Relaxed structures from a DFT study of Al on Si's site in GeSi3 (P-4m2)

They can include metastable forms and reference structures, such as a clean host or a free molecule. Learned potentials proposed many of the starting structures, and made any amorphous part.

A periodic cell (AlGe12Si35, charge -1), relaxed in r2SCAN:
48
Lattice="-3.8855 -7.7711 -5.4926 3.8855 -7.7711 5.4926 -7.7711 3.8855 5.4926" pbc="T T T"
Si -5.841 -5.835 -2.778
Si -1.931 -9.72 -2.723
Al -1.942 -5.828 -2.741
Si -1.951 -11.664 -1.427
Si -5.818 -7.761 -1.406
Si -1.938 -7.817 -1.374
Si -5.815 -3.904 -1.423
Si -1.937 -3.839 -1.372
Ge -0.026 -11.666 -0.011
Ge -7.769 -7.76 -0.002
Ge -3.879 -7.792 0.019
Ge -0.002 -7.794 0.018
Ge -7.747 -3.88 -0.012
Ge -3.882 -3.861 0.016
Ge -0.002 -3.847 0.023
Si -0.039 -13.611 1.365
Si -3.906 -9.724 1.42
Si 0.002 -9.733 1.407
Si -7.767 -5.819 1.403
Si -3.88 -5.826 1.393
Si 0.007 -5.821 1.378
Si -7.723 -1.94 1.374
Si -3.872 -1.933 1.426
Si 0.026 -1.921 1.421
Si -1.946 -9.718 2.748
Si -5.82 -5.829 2.747
Si -1.928 -5.818 2.732
Si 1.935 -5.828 2.738
Si -5.814 -1.93 2.743
Si -5.842 -9.723 2.766
Si 1.926 -9.71 2.765
Si -1.921 -1.933 2.754
Si -5.836 -11.665 4.101
Si -5.831 -7.77 4.094
Si -1.935 -7.757 4.067
Si 1.929 -7.769 4.061
Si -5.835 -3.88 4.082
Si -1.943 -3.883 4.085
Si -5.84 0.007 4.091
Ge -3.864 -7.771 5.482
Ge -0.002 -7.772 5.494
Ge 3.855 -7.775 5.479
Ge -3.891 -3.887 5.495
Ge -0.001 -3.887 5.497
Si -3.908 -5.833 6.896
Si -0.027 -5.832 6.898
Si -3.887 -1.938 6.889
Si -1.966 -5.825 8.241

A periodic cell (AlGe12Si35, charge -1), relaxed in r2SCAN:
48
Lattice="-3.8855 -7.7711 -5.4926 3.8855 -7.7711 5.4926 -7.7711 3.8855 5.4926" pbc="T T T"
Si -5.883 -5.83 -2.717
Si -1.933 -11.636 -1.424
Si -5.847 -7.77 -1.399
Si -1.912 -7.762 -1.398
Si -5.856 -3.89 -1.397
Si -1.911 -3.883 -1.395
Ge -3.873 -11.661 0
Ge -3.879 -7.77 -0.011
Ge 0.01 -7.771 0.023
Ge -7.786 -3.866 0.017
Ge -3.879 -3.876 -0.019
Ge 0.013 -3.881 0.026
Al 0 -13.601 1.4
Si -3.892 -9.712 1.396
Si -0.01 -9.724 1.375
Si -7.766 -5.823 1.402
Si -3.871 -5.818 1.381
Si 0.01 -5.829 1.407
Si -7.756 -1.935 1.43
Si -3.865 -1.946 1.397
Si 0.016 -1.931 1.378
Si -1.946 -9.723 2.742
Si 1.919 -9.735 2.726
Si -9.716 -5.81 2.74
Si -5.805 -5.817 2.73
Si -1.938 -5.83 2.748
Si -5.801 -1.939 2.743
Si -1.921 -1.935 2.74
Si -5.831 -9.714 2.752
Si 1.937 -5.836 2.765
Si -9.668 -1.932 2.785
Si -5.834 -11.677 4.071
Si -5.834 -7.751 4.069
Si -1.941 -7.78 4.084
Si 1.95 -7.807 4.063
Si -5.824 -3.883 4.085
Si -1.932 -3.88 4.081
Si -5.824 0 4.088
Ge -7.772 -7.752 5.462
Ge -3.892 -7.782 5.49
Ge 0.014 -7.779 5.484
Ge -3.88 -3.886 5.493
Ge -3.888 -0.011 5.513
Si -3.903 -5.837 6.886
Si -0.015 -5.842 6.892
Si -3.897 -1.951 6.907
Si -1.953 -5.838 8.217
Ge -3.891 -3.906 10.95

A periodic cell (AlGe24Si71, charge -1), relaxed in r2SCAN:
96
Lattice="7.7711 0 -10.9852 3.8855 11.6566 -5.4926 7.7711 3.8855 10.9852" pbc="T T T"
Si 9.723 9.723 -13.736
Si 9.711 7.777 -12.398
Si 9.691 11.664 -12.382
Si 13.614 11.657 -12.387
Ge 7.775 7.782 -10.988
Ge 11.655 7.773 -10.993
Ge 7.766 11.646 -10.97
Ge 11.654 11.656 -10.998
Al 7.771 1.942 -9.576
Si 7.771 5.835 -9.606
Si 11.643 5.828 -9.589
Si 7.767 9.708 -9.582
Si 11.658 9.716 -9.586
Si 15.536 13.588 -9.598
Si 9.768 1.943 -8.209
Si 5.835 5.816 -8.244
Si 9.704 5.82 -8.241
Si 5.833 9.704 -8.248
Si 9.713 9.714 -8.241
Si 13.6 9.712 -8.239
Si 5.804 3.878 -6.887
Si 9.732 3.88 -6.885
Si 5.824 7.762 -6.906
Si 9.71 7.766 -6.902
Si 13.595 7.768 -6.897
Si 5.818 11.636 -6.907
Si 9.703 11.659 -6.899
Si 13.597 11.659 -6.9
Ge 3.879 3.891 -5.475
Ge 7.767 3.882 -5.502
Ge 11.661 3.899 -5.478
Ge 3.889 7.757 -5.494
Ge 7.765 7.766 -5.498
Ge 11.651 7.768 -5.494
Ge 7.76 11.658 -5.493
Ge 11.649 11.662 -5.503
Ge 15.543 11.655 -5.498
Si 3.874 1.94 -4.089
Si 7.765 1.939 -4.095
Si 3.881 5.83 -4.088
Si 7.774 5.822 -4.092
Si 11.671 5.834 -4.075
Si 3.884 9.707 -4.118
Si 7.767 9.709 -4.094
Si 11.646 9.72 -4.104
Si 15.538 9.715 -4.09
Si 11.676 13.6 -4.091
Si 15.551 13.598 -4.093
Si 5.821 1.944 -2.751
Si 9.711 1.943 -2.755
Si 1.948 5.835 -2.754
Si 5.819 9.72 -2.757
Si 13.583 9.718 -2.761
Si 9.736 13.597 -2.754
Si 1.94 1.944 -2.736
Si 5.829 5.827 -2.749
Si 9.717 5.827 -2.745
Si 13.608 5.833 -2.732
Si 9.71 9.714 -2.749
Si 13.613 13.602 -2.746
Si 1.931 3.904 -1.411
Si 5.822 3.885 -1.402
Si 9.72 3.882 -1.402
Si 13.608 3.868 -1.413
Si 5.828 7.776 -1.413
Si 9.718 7.771 -1.403
Si 13.61 7.792 -1.41
Si 9.714 11.655 -1.403
Si 13.603 11.656 -1.409
Ge 3.876 3.88 -0.001
Ge 7.77 3.886 -0.003
Ge 11.665 3.889 0
Ge 7.769 7.771 -0.005
Ge 11.665 7.766 -0.001
Ge 15.541 7.794 -0.02
Ge 7.769 11.633 0.004
Ge 11.659 11.65 -0.003
Si 3.906 1.94 1.416
Si 7.746 5.828 1.401
Si 11.633 5.827 1.416
Si 7.781 9.702 1.414
Si 11.658 9.708 1.404
Si 11.652 13.591 1.402
Si 5.809 5.824 2.746
Si 9.687 5.826 2.737
Si 9.697 13.595 2.733
Si 13.544 5.829 2.773
Si 9.719 9.704 2.756
Si 5.827 3.881 4.092
Si 9.714 3.889 4.092
Si 9.714 7.761 4.095
Si 9.717 11.656 4.085
Ge 7.77 3.882 5.494
Ge 7.768 7.77 5.493
Ge 11.657 15.521 5.468
Si 7.773 5.826 6.898

A periodic cell (AlGe12Si35, charge -1), relaxed in HSE06:
48
Lattice="-3.8855 -7.7711 -5.4926 3.8855 -7.7711 5.4926 -7.7711 3.8855 5.4926" pbc="T T T"
Si -5.883 -5.83 -2.717
Si -1.933 -11.636 -1.424
Si -5.847 -7.77 -1.399
Si -1.912 -7.762 -1.398
Si -5.856 -3.89 -1.397
Si -1.911 -3.883 -1.395
Ge -3.873 -11.661 0
Ge -3.879 -7.77 -0.011
Ge 0.01 -7.771 0.023
Ge -7.786 -3.866 0.017
Ge -3.879 -3.876 -0.019
Ge 0.013 -3.881 0.026
Al 0 -13.601 1.4
Si -3.892 -9.712 1.396
Si -0.01 -9.724 1.375
Si -7.766 -5.823 1.402
Si -3.871 -5.818 1.381
Si 0.01 -5.829 1.407
Si -7.756 -1.935 1.43
Si -3.865 -1.946 1.397
Si 0.016 -1.931 1.378
Si -1.946 -9.723 2.742
Si 1.919 -9.735 2.726
Si -9.716 -5.81 2.74
Si -5.805 -5.817 2.73
Si -1.938 -5.83 2.748
Si -5.801 -1.939 2.743
Si -1.921 -1.935 2.74
Si -5.831 -9.714 2.752
Si 1.937 -5.836 2.765
Si -9.668 -1.932 2.785
Si -5.834 -11.677 4.071
Si -5.834 -7.751 4.069
Si -1.941 -7.78 4.084
Si 1.95 -7.807 4.063
Si -5.824 -3.883 4.085
Si -1.932 -3.88 4.081
Si -5.824 0 4.088
Ge -7.772 -7.752 5.462
Ge -3.892 -7.782 5.49
Ge 0.014 -7.779 5.484
Ge -3.88 -3.886 5.493
Ge -3.888 -0.011 5.513
Si -3.903 -5.837 6.886
Si -0.015 -5.842 6.892
Si -3.897 -1.951 6.907
Si -1.953 -5.838 8.217
Ge -3.891 -3.906 10.95

A periodic cell (AlGe12Si35, net moment 1 μB), relaxed in HSE06:
48
Lattice="-3.8855 -7.7711 -5.4926 3.8855 -7.7711 5.4926 -7.7711 3.8855 5.4926" pbc="T T T"
Si -5.878 -5.833 -2.718
Si -1.938 -11.642 -1.421
Si -5.839 -7.77 -1.385
Si -1.91 -7.764 -1.383
Si -5.843 -3.89 -1.387
Si -1.914 -3.884 -1.38
Ge -3.87 -11.664 -0.003
Ge -7.765 -7.781 0.017
Ge -3.874 -7.766 -0.01
Ge -7.77 -3.87 0.014
Ge -3.876 -3.88 -0.012
Al 0.01 -13.599 1.424
Si -3.879 -9.714 1.391
Si 0.002 -9.736 1.401
Si -7.756 -5.826 1.405
Si -3.867 -5.823 1.392
Si 0.013 -5.83 1.411
Si -7.741 -1.935 1.427
Si -3.86 -1.944 1.402
Si 0.021 -1.921 1.405
Si -5.818 -9.715 2.735
Si -1.942 -9.725 2.74
Si -9.698 -5.805 2.741
Si -5.803 -5.815 2.729
Si -1.932 -5.829 2.746
Si -5.795 -1.94 2.743
Si -1.923 -1.934 2.745
Si -9.646 -1.935 2.78
Si -5.812 -11.67 4.074
Si -5.813 -7.759 4.069
Si -1.933 -7.78 4.089
Si 1.943 -7.795 4.072
Si -5.811 -3.885 4.092
Si -1.925 -3.883 4.089
Si -5.814 0.001 4.097
Ge -7.761 -7.744 5.424
Ge -3.878 -7.779 5.486
Ge 0.013 -7.777 5.485
Ge -7.749 -3.894 5.502
Ge -3.87 -3.889 5.489
Ge -7.752 0.012 5.504
Si -3.889 -5.836 6.889
Si -0.01 -5.838 6.898
Si -3.884 -1.954 6.902
Si -5.83 -5.853 8.223
Si -1.945 -5.841 8.217
Si -5.823 -1.948 8.241
Ge -3.878 -3.916 10.915

A periodic cell (AlGe12Si35, charge -1), relaxed in DD-RSH-CAM:
48
Lattice="-3.8855 -7.7711 -5.4926 3.8855 -7.7711 5.4926 -7.7711 3.8855 5.4926" pbc="T T T"
Si -5.883 -5.83 -2.717
Si -1.933 -11.636 -1.424
Si -5.847 -7.77 -1.399
Si -1.912 -7.762 -1.398
Si -5.856 -3.89 -1.397
Si -1.911 -3.883 -1.395
Ge -3.873 -11.661 0
Ge -3.879 -7.77 -0.011
Ge 0.01 -7.771 0.023
Ge -7.786 -3.866 0.017
Ge -3.879 -3.876 -0.019
Ge 0.013 -3.881 0.026
Al 0 -13.601 1.4
Si -3.892 -9.712 1.396
Si -0.01 -9.724 1.375
Si -7.766 -5.823 1.402
Si -3.871 -5.818 1.381
Si 0.01 -5.829 1.407
Si -7.756 -1.935 1.43
Si -3.865 -1.946 1.397
Si 0.016 -1.931 1.378
Si -1.946 -9.723 2.742
Si 1.919 -9.735 2.726
Si -9.716 -5.81 2.74
Si -5.805 -5.817 2.73
Si -1.938 -5.83 2.748
Si -5.801 -1.939 2.743
Si -1.921 -1.935 2.74
Si -5.831 -9.714 2.752
Si 1.937 -5.836 2.765
Si -9.668 -1.932 2.785
Si -5.834 -11.677 4.071
Si -5.834 -7.751 4.069
Si -1.941 -7.78 4.084
Si 1.95 -7.807 4.063
Si -5.824 -3.883 4.085
Si -1.932 -3.88 4.081
Si -5.824 0 4.088
Ge -7.772 -7.752 5.462
Ge -3.892 -7.782 5.49
Ge 0.014 -7.779 5.484
Ge -3.88 -3.886 5.493
Ge -3.888 -0.011 5.513
Si -3.903 -5.837 6.886
Si -0.015 -5.842 6.892
Si -3.897 -1.951 6.907
Si -1.953 -5.838 8.217
Ge -3.891 -3.906 10.95

A periodic cell (AlGe12Si35, net moment 1 μB), relaxed in DD-RSH-CAM:
48
Lattice="-3.8855 -7.7711 -5.4926 3.8855 -7.7711 5.4926 -7.7711 3.8855 5.4926" pbc="T T T"
Si -5.878 -5.833 -2.719
Si -1.937 -11.642 -1.426
Si -5.839 -7.77 -1.39
Si -1.908 -7.763 -1.389
Si -5.844 -3.89 -1.393
Si -1.912 -3.883 -1.385
Ge -3.869 -11.664 -0.003
Ge -7.765 -7.782 0.018
Ge -3.873 -7.766 -0.011
Ge -7.771 -3.869 0.014
Ge -3.876 -3.88 -0.013
Al 0.01 -13.599 1.428
Si -3.88 -9.714 1.396
Si 0 -9.736 1.405
Si -7.757 -5.826 1.41
Si -3.866 -5.822 1.396
Si 0.013 -5.83 1.417
Si -7.741 -1.934 1.434
Si -3.859 -1.945 1.407
Si 0.021 -1.921 1.41
Si -5.819 -9.715 2.736
Si -1.943 -9.725 2.74
Si -9.699 -5.805 2.741
Si -5.802 -5.815 2.728
Si -1.932 -5.829 2.746
Si -5.794 -1.939 2.743
Si -1.921 -1.933 2.745
Si -9.648 -1.934 2.781
Si -5.812 -11.671 4.068
Si -5.813 -7.758 4.064
Si -1.933 -7.78 4.085
Si 1.943 -7.797 4.066
Si -5.812 -3.885 4.087
Si -1.924 -3.883 4.084
Si -5.814 0.001 4.092
Ge -7.76 -7.744 5.426
Ge -3.878 -7.78 5.486
Ge 0.014 -7.778 5.485
Ge -7.749 -3.894 5.503
Ge -3.869 -3.889 5.489
Ge -7.751 0.012 5.506
Si -3.89 -5.836 6.895
Si -0.011 -5.839 6.903
Si -3.886 -1.954 6.908
Si -5.832 -5.853 8.222
Si -1.946 -5.841 8.216
Si -5.824 -1.948 8.242
Ge -3.879 -3.916 10.916
